Relaxed structures: P63/mmc Ta2AlC(0001) on F-43m GaSb(110)

16 cells of Ta2AlC(0001) on 5 of GaSb(110), with [11-20] along [001]; the film is strained by +1.6% and −0.4% in the plane and −0.1% along its normal. The learned potential PET-MAD placed the film on the substrate, for up to three pairs of terminations. DFT then relaxed up to 6 Å on each side of the interface, with the rest of the substrate held and the rest of the film rigid, and the same atoms of each slab alone.

The strained slab of P63/mmc Ta2AlC(0001) alone (32 Al, 32 C and 64 Ta atoms), relaxed in r2SCAN+rVV10:
128
Lattice="0 6.1097 0 -21.6011 0 0 0 0 25.6" pbc="T T F"
Ta -20.619 0.995 7.013
Ta -15.218 0.995 7.013
Ta -9.818 0.995 7.013
Ta -4.418 0.995 7.013
Ta -17.919 2.523 7.013
Ta -12.518 2.523 7.013
Ta -7.118 2.523 7.013
Ta -1.718 2.523 7.013
Ta -20.619 4.05 7.013
Ta -15.218 4.05 7.013
Ta -9.818 4.05 7.013
Ta -4.418 4.05 7.013
Ta -17.919 5.578 7.013
Ta -12.518 5.578 7.013
Ta -7.118 5.578 7.013
Ta -1.718 5.578 7.013
C -18.828 0.995 8.202
C -13.427 0.995 8.202
C -8.027 0.995 8.202
C -2.627 0.995 8.202
C -21.528 2.523 8.202
C -16.127 2.523 8.202
C -10.727 2.523 8.202
C -5.327 2.523 8.202
C -18.828 4.05 8.202
C -13.427 4.05 8.202
C -8.027 4.05 8.202
C -2.627 4.05 8.202
C -21.528 5.577 8.202
C -16.127 5.577 8.202
C -10.727 5.577 8.202
C -5.327 5.577 8.202
Ta -17.035 0.995 9.464
Ta -11.635 0.995 9.464
Ta -6.234 0.995 9.464
Ta -0.834 0.995 9.464
Ta -19.735 2.523 9.464
Ta -14.335 2.523 9.464
Ta -8.935 2.523 9.464
Ta -3.534 2.523 9.464
Ta -17.035 4.05 9.464
Ta -11.635 4.05 9.464
Ta -6.234 4.05 9.464
Ta -0.834 4.05 9.464
Ta -19.735 5.577 9.464
Ta -14.335 5.577 9.464
Ta -8.935 5.577 9.464
Ta -3.534 5.577 9.464
Al -20.651 0.995 11.691
Al -15.25 0.995 11.691
Al -9.85 0.995 11.691
Al -4.45 0.995 11.691
Al -17.951 2.523 11.691
Al -12.55 2.523 11.691
Al -7.15 2.523 11.691
Al -1.75 2.523 11.691
Al -20.651 4.05 11.691
Al -15.25 4.05 11.691
Al -9.85 4.05 11.691
Al -4.45 4.05 11.691
Al -17.951 5.578 11.691
Al -12.55 5.578 11.691
Al -7.15 5.578 11.691
Al -1.75 5.578 11.691
Ta -17.042 0.995 13.915
Ta -11.642 0.995 13.915
Ta -6.242 0.995 13.915
Ta -0.842 0.995 13.915
Ta -19.742 2.522 13.915
Ta -14.342 2.522 13.915
Ta -8.942 2.522 13.915
Ta -3.542 2.522 13.915
Ta -17.042 4.05 13.915
Ta -11.642 4.05 13.915
Ta -6.242 4.05 13.915
Ta -0.842 4.05 13.915
Ta -19.742 5.577 13.915
Ta -14.342 5.577 13.915
Ta -8.942 5.577 13.915
Ta -3.542 5.577 13.915
C -18.838 0.994 15.173
C -13.438 0.994 15.173
C -8.037 0.994 15.173
C -2.637 0.994 15.173
C -21.538 2.522 15.173
C -16.138 2.522 15.173
C -10.738 2.522 15.173
C -5.337 2.522 15.173
C -18.838 4.049 15.173
C -13.438 4.049 15.173
C -8.037 4.049 15.173
C -2.637 4.049 15.173
C -21.538 5.577 15.173
C -16.138 5.577 15.173
C -10.738 5.577 15.173
C -5.337 5.577 15.173
Ta -20.635 0.995 16.416
Ta -15.234 0.995 16.416
Ta -9.834 0.995 16.416
Ta -4.434 0.995 16.416
Ta -17.935 2.522 16.416
Ta -12.534 2.522 16.416
Ta -7.134 2.522 16.416
Ta -1.734 2.522 16.416
Ta -20.635 4.05 16.416
Ta -15.234 4.05 16.416
Ta -9.834 4.05 16.416
Ta -4.434 4.05 16.416
Ta -17.935 5.577 16.416
Ta -12.534 5.577 16.416
Ta -7.134 5.577 16.416
Ta -1.734 5.577 16.416
Al -17.022 0.991 18.633
Al -11.621 0.991 18.633
Al -6.221 0.991 18.633
Al -0.821 0.991 18.633
Al -19.722 2.518 18.633
Al -14.322 2.518 18.633
Al -8.921 2.518 18.633
Al -3.521 2.518 18.633
Al -17.022 4.046 18.633
Al -11.621 4.046 18.633
Al -6.221 4.046 18.633
Al -0.821 4.046 18.633
Al -19.722 5.573 18.633
Al -14.322 5.573 18.633
Al -8.921 5.573 18.633
Al -3.521 5.573 18.633

The interface (32 Al, 32 C, 55 Ga, 55 Sb and 64 Ta atoms), relaxed in r2SCAN+rVV10:
238
Lattice="0 6.1097 0 -21.6011 0 0 0 0 50.4" pbc="T T F"
Sb -19.446 1.736 7.294
Sb -15.126 1.736 7.294
Sb -10.806 1.736 7.294
Sb -6.486 1.736 7.294
Sb -2.166 1.736 7.294
Ga -17.288 0.458 8.074
Ga -12.968 0.458 8.074
Ga -8.648 0.458 8.074
Ga -4.328 0.458 8.074
Ga -0.007 0.458 8.074
Ga -19.436 3.026 9.631
Ga -15.116 3.026 9.631
Ga -10.796 3.026 9.631
Ga -6.476 3.026 9.631
Ga -2.155 3.026 9.631
Sb -21.598 4.568 9.759
Sb -17.278 4.568 9.759
Sb -12.958 4.568 9.759
Sb -8.637 4.568 9.759
Sb -4.317 4.568 9.759
Ga -21.598 0.015 11.902
Ga -17.278 0.015 11.902
Ga -12.958 0.015 11.902
Ga -8.637 0.015 11.902
Ga -4.317 0.015 11.902
Sb -19.438 1.552 11.866
Sb -15.118 1.552 11.866
Sb -10.797 1.552 11.866
Sb -6.477 1.552 11.866
Sb -2.157 1.552 11.866
Ga -19.441 3.055 14.048
Ga -15.121 3.055 14.048
Ga -10.8 3.055 14.048
Ga -6.48 3.055 14.048
Ga -2.16 3.055 14.048
Sb -17.281 4.582 14.048
Sb -12.961 4.582 14.048
Sb -8.64 4.582 14.048
Sb -4.32 4.582 14.048
Sb 0 4.582 14.048
Ga -17.281 0 16.208
Ga -12.961 0 16.208
Ga -8.64 0 16.208
Ga -4.32 0 16.208
Ga 0 0 16.208
Sb -19.441 1.527 16.208
Sb -15.121 1.527 16.208
Sb -10.8 1.527 16.208
Sb -6.48 1.527 16.208
Sb -2.16 1.527 16.208
Ga -19.441 3.055 18.368
Ga -15.121 3.055 18.368
Ga -10.8 3.055 18.368
Ga -6.48 3.055 18.368
Ga -2.16 3.055 18.368
Sb -17.281 4.582 18.368
Sb -12.961 4.582 18.368
Sb -8.64 4.582 18.368
Sb -4.32 4.582 18.368
Sb 0 4.582 18.368
Ga -17.281 0 20.528
Ga -12.961 0 20.528
Ga -8.64 0 20.528
Ga -4.32 0 20.528
Ga 0 0 20.528
Sb -19.441 1.527 20.528
Sb -15.121 1.527 20.528
Sb -10.8 1.527 20.528
Sb -6.48 1.527 20.528
Sb -2.16 1.527 20.528
Ga -19.441 3.055 22.688
Ga -15.121 3.055 22.688
Ga -10.8 3.055 22.688
Ga -6.48 3.055 22.688
Ga -2.16 3.055 22.688
Sb -17.281 4.582 22.688
Sb -12.961 4.582 22.688
Sb -8.64 4.582 22.688
Sb -4.32 4.582 22.688
Sb 0 4.582 22.688
Ga -8.691 0.026 24.824
Ga -4.337 0.012 24.825
Sb -19.448 1.512 24.834
Sb -15.136 1.514 24.836
Sb -6.514 1.512 24.835
Sb -2.177 1.508 24.808
Ga -17.301 6.105 24.829
Ga -0.01 6.109 24.847
Sb -10.845 1.546 24.855
Ga -12.981 6.085 24.864
Ga -2.155 3.076 26.911
Ga -6.575 3.169 26.871
Sb -4.354 4.559 26.931
Ga -19.427 2.988 27.013
Ga -15.211 3.061 26.966
Ga -10.832 3.08 27.012
Sb -21.569 4.524 26.962
Sb -17.344 4.611 27.006
Sb -8.705 4.671 27.015
Sb -13.025 4.589 27.074
Sb -2.262 1.384 28.93
Ga -4.467 6.03 29.079
Sb -15.331 1.519 29.195
Sb -10.624 1.496 29.201
Sb -6.265 1.923 29.18
Sb -19.827 1.598 29.303
Ga -0.576 5.469 29.336
Ga -12.969 6.003 29.346
Ga -8.314 5.958 29.338
Ga -17.576 5.846 29.368
Al -2.114 1.63 31.54
Al -4.862 2.938 31.501
Al -20.899 3.017 31.499
Al -15.532 2.963 31.508
Al -10.236 2.969 31.51
Al -18.162 4.572 31.506
Al -12.817 4.644 31.502
Al -1.949 4.587 31.48
Al -7.498 4.67 31.511
Al -4.755 5.913 31.528
Al -12.801 1.451 31.576
Al -7.471 1.529 31.577
Al -18.277 1.57 31.584
Al -20.974 6.017 31.553
Al -10.115 6.017 31.577
Al -15.612 6.063 31.578
Ta -20.039 1.492 33.723
Ta -14.635 1.493 33.708
Ta -9.241 1.488 33.703
Ta -3.85 1.485 33.677
Ta -17.326 3.043 33.7
Ta -11.946 3.036 33.7
Ta -6.55 3.047 33.708
Ta -1.116 3.042 33.687
Ta -20.018 4.545 33.684
Ta -14.635 4.549 33.685
Ta -9.243 4.531 33.725
Ta -3.824 4.523 33.695
Ta -17.342 6.099 33.73
Ta -11.926 6.08 33.728
Ta -6.535 6.088 33.704
Ta -1.142 6.092 33.694
C -5.638 1.505 34.947
C -2.924 3.011 34.941
C -0.225 4.561 34.945
C -2.94 6.072 34.938
C -16.43 1.509 34.965
C -11.033 1.504 34.962
C -0.236 1.502 34.951
C -19.127 3.027 34.956
C -13.739 3.029 34.957
C -8.336 3.017 34.967
C -11.037 4.547 34.972
C -16.43 4.559 34.96
C -5.625 4.555 34.95
C -19.136 6.077 34.964
C -13.735 6.074 34.959
C -8.337 6.073 34.958
Ta -18.23 1.504 36.218
Ta -12.834 1.499 36.212
Ta -7.431 1.496 36.211
Ta -2.034 1.495 36.199
Ta -20.933 3.029 36.208
Ta -15.531 3.031 36.215
Ta -10.134 3.022 36.219
Ta -4.727 3.022 36.205
Ta -2.03 4.55 36.203
Ta -18.231 4.554 36.216
Ta -12.835 4.551 36.217
Ta -7.426 4.552 36.214
Ta -20.934 6.079 36.208
Ta -15.531 6.081 36.214
Ta -10.131 6.078 36.219
Ta -4.727 6.079 36.203
Al -20.015 1.497 38.422
Al -14.614 1.497 38.422
Al -9.214 1.497 38.422
Al -3.814 1.497 38.422
Al -17.315 3.025 38.422
Al -11.914 3.025 38.422
Al -6.514 3.025 38.422
Al -1.114 3.025 38.422
Al -20.015 4.552 38.422
Al -14.614 4.552 38.422
Al -9.214 4.552 38.422
Al -3.814 4.552 38.422
Al -17.315 6.079 38.422
Al -11.914 6.079 38.422
Al -6.514 6.079 38.422
Al -1.114 6.079 38.422
Ta -18.224 1.5 40.624
Ta -12.824 1.5 40.624
Ta -7.424 1.5 40.624
Ta -2.024 1.5 40.624
Ta -20.925 3.027 40.624
Ta -15.524 3.027 40.624
Ta -10.124 3.027 40.624
Ta -4.724 3.027 40.624
Ta -18.224 4.554 40.624
Ta -12.824 4.554 40.624
Ta -7.424 4.554 40.624
Ta -2.024 4.554 40.624
Ta -20.925 6.082 40.624
Ta -15.524 6.082 40.624
Ta -10.124 6.082 40.624
Ta -4.724 6.082 40.624
C -16.43 1.5 41.872
C -11.029 1.5 41.872
C -5.629 1.5 41.872
C -0.229 1.5 41.872
C -19.13 3.027 41.872
C -13.729 3.027 41.872
C -8.329 3.027 41.872
C -2.929 3.027 41.872
C -16.43 4.555 41.872
C -11.029 4.555 41.872
C -5.629 4.555 41.872
C -0.229 4.555 41.872
C -19.13 6.082 41.872
C -13.729 6.082 41.872
C -8.329 6.082 41.872
C -2.929 6.082 41.872
Ta -20.031 1.499 43.148
Ta -14.631 1.499 43.148
Ta -9.23 1.499 43.148
Ta -3.83 1.499 43.148
Ta -17.331 3.027 43.148
Ta -11.931 3.027 43.148
Ta -6.53 3.027 43.148
Ta -1.13 3.027 43.148
Ta -20.031 4.554 43.148
Ta -14.631 4.554 43.148
Ta -9.23 4.554 43.148
Ta -3.83 4.554 43.148
Ta -17.331 6.082 43.148
Ta -11.931 6.082 43.148
Ta -6.53 6.082 43.148
Ta -1.13 6.082 43.148

The strained slab of P63/mmc Ta2AlC(0001) alone (32 Al, 32 C and 64 Ta atoms), relaxed in r2SCAN+rVV10:
128
Lattice="0 6.1097 0 -21.6011 0 0 0 0 25.6" pbc="T T F"
Al -18.283 1.489 6.981
Al -12.883 1.49 6.98
Al -7.482 1.489 6.981
Al -2.082 1.489 6.98
Al -20.984 3.017 6.981
Al -15.583 3.017 6.98
Al -10.182 3.017 6.981
Al -4.783 3.016 6.981
Al -18.283 4.545 6.981
Al -12.883 4.544 6.98
Al -7.482 4.543 6.981
Al -2.082 4.544 6.98
Al -20.982 6.071 6.98
Al -15.584 6.072 6.981
Al -10.183 6.071 6.981
Al -4.782 6.072 6.98
Ta -20.078 1.49 9.194
Ta -14.678 1.49 9.193
Ta -9.278 1.49 9.193
Ta -3.877 1.49 9.194
Ta -17.378 3.018 9.194
Ta -11.978 3.018 9.193
Ta -6.577 3.017 9.194
Ta -1.177 3.018 9.194
Ta -20.078 4.545 9.194
Ta -14.678 4.545 9.193
Ta -9.278 4.545 9.193
Ta -3.877 4.545 9.193
Ta -17.378 6.073 9.194
Ta -11.978 6.072 9.193
Ta -6.577 6.072 9.193
Ta -1.177 6.073 9.193
C -16.472 1.49 10.444
C -11.072 1.49 10.444
C -5.672 1.49 10.444
C -0.271 1.49 10.444
C -19.172 3.018 10.444
C -13.772 3.018 10.444
C -8.372 3.018 10.444
C -2.972 3.018 10.444
C -16.472 4.545 10.444
C -11.072 4.545 10.444
C -5.672 4.545 10.444
C -0.271 4.545 10.444
C -19.173 6.073 10.444
C -13.772 6.072 10.444
C -8.372 6.072 10.444
C -2.972 6.072 10.444
Ta -18.268 1.49 11.7
Ta -12.868 1.49 11.699
Ta -7.468 1.49 11.699
Ta -2.067 1.49 11.699
Ta -20.968 3.018 11.699
Ta -15.568 3.017 11.699
Ta -10.168 3.017 11.699
Ta -4.768 3.017 11.699
Ta -18.268 4.545 11.7
Ta -12.868 4.545 11.699
Ta -7.468 4.545 11.699
Ta -2.067 4.545 11.699
Ta -20.968 6.072 11.699
Ta -15.568 6.072 11.699
Ta -10.168 6.072 11.699
Ta -4.768 6.072 11.699
Al -20.057 1.488 13.909
Al -14.657 1.488 13.909
Al -9.257 1.488 13.909
Al -3.856 1.488 13.909
Al -17.357 3.016 13.909
Al -11.957 3.016 13.909
Al -6.556 3.016 13.909
Al -1.156 3.016 13.909
Al -20.057 4.543 13.909
Al -14.657 4.543 13.909
Al -9.257 4.543 13.909
Al -3.856 4.543 13.909
Al -17.357 6.071 13.909
Al -11.957 6.071 13.909
Al -6.556 6.071 13.909
Al -1.156 6.071 13.909
Ta -18.267 1.491 16.111
Ta -12.866 1.491 16.111
Ta -7.466 1.491 16.111
Ta -2.066 1.491 16.111
Ta -20.967 3.018 16.111
Ta -15.567 3.018 16.111
Ta -10.166 3.018 16.111
Ta -4.766 3.018 16.111
Ta -18.267 4.546 16.111
Ta -12.866 4.546 16.111
Ta -7.466 4.546 16.111
Ta -2.066 4.546 16.111
Ta -20.967 6.073 16.111
Ta -15.567 6.073 16.111
Ta -10.166 6.073 16.111
Ta -4.766 6.073 16.111
C -16.472 1.491 17.359
C -11.071 1.491 17.359
C -5.671 1.491 17.359
C -0.271 1.491 17.359
C -19.172 3.018 17.359
C -13.772 3.018 17.359
C -8.371 3.018 17.359
C -2.971 3.018 17.359
C -16.472 4.546 17.359
C -11.071 4.546 17.359
C -5.671 4.546 17.359
C -0.271 4.546 17.359
C -19.172 6.073 17.359
C -13.772 6.073 17.359
C -8.371 6.073 17.359
C -2.971 6.073 17.359
Ta -20.073 1.491 18.635
Ta -14.673 1.491 18.635
Ta -9.273 1.491 18.635
Ta -3.872 1.491 18.635
Ta -17.373 3.018 18.635
Ta -11.973 3.018 18.635
Ta -6.573 3.018 18.635
Ta -1.172 3.018 18.635
Ta -20.073 4.545 18.635
Ta -14.673 4.545 18.635
Ta -9.273 4.545 18.635
Ta -3.872 4.545 18.635
Ta -17.373 6.073 18.635
Ta -11.973 6.073 18.635
Ta -6.573 6.073 18.635
Ta -1.172 6.073 18.635
